Relaxed structures from a DFT study of a free-standing (100) film of 3 cation layers cut from tetragonal (P42/nmc) HfO2; indexed on a 3.6 × 3.6 × 5.2 Å cell, bare

They can include metastable forms, forms that only their symmetry keeps from distorting, and reference structures, such as a clean host or a free molecule. Many lattices were held, and may come from another functional. Learned potentials proposed many of the starting structures, and made any amorphous part.

A film (6 Hf and 12 O atoms), relaxed in r2SCAN+rVV10:
18
Lattice="5.1571 0 0 0 7.1306 0 0 0 19.2" pbc="T T F"
O 1.914 5.43 6.983
O 4.294 1.115 7.416
O 1.788 1.942 7.838
Hf 2.824 7.014 7.915
Hf 2.539 3.882 7.996
O 3.992 5.303 8.322
Hf 0.163 1.64 9.05
O 1.287 6.918 9.354
O 3.847 3.066 9.642
O 1.309 4.06 9.558
O 3.869 0.208 9.845
Hf 4.993 5.487 10.15
O 1.164 1.824 10.878
Hf 2.617 3.244 11.204
Hf 2.332 0.112 11.285
O 3.368 5.185 11.362
O 0.862 6.012 11.784
O 3.242 1.697 12.217

A film (6 Hf and 12 O atoms), relaxed in r2SCAN+rVV10:
18
Lattice="5.1571 0 0 0 7.1306 0 0 0 19.4" pbc="T T F"
O 3.116 1.883 7.025
O 4.042 4.807 7.725
O 1.492 5.758 7.661
Hf 2.59 3.531 8.019
Hf 2.337 0.397 8.077
O 1.07 1.899 8.484
Hf 0.043 5.426 9.165
O 3.908 0.054 9.342
O 3.713 2.927 9.627
O 1.497 4.132 9.773
O 1.301 7.004 10.058
Hf 0.009 1.632 10.235
O 4.139 5.159 10.916
Hf 2.872 6.662 11.323
Hf 2.619 3.528 11.381
O 3.717 1.3 11.738
O 1.167 2.251 11.675
O 2.093 5.175 12.375
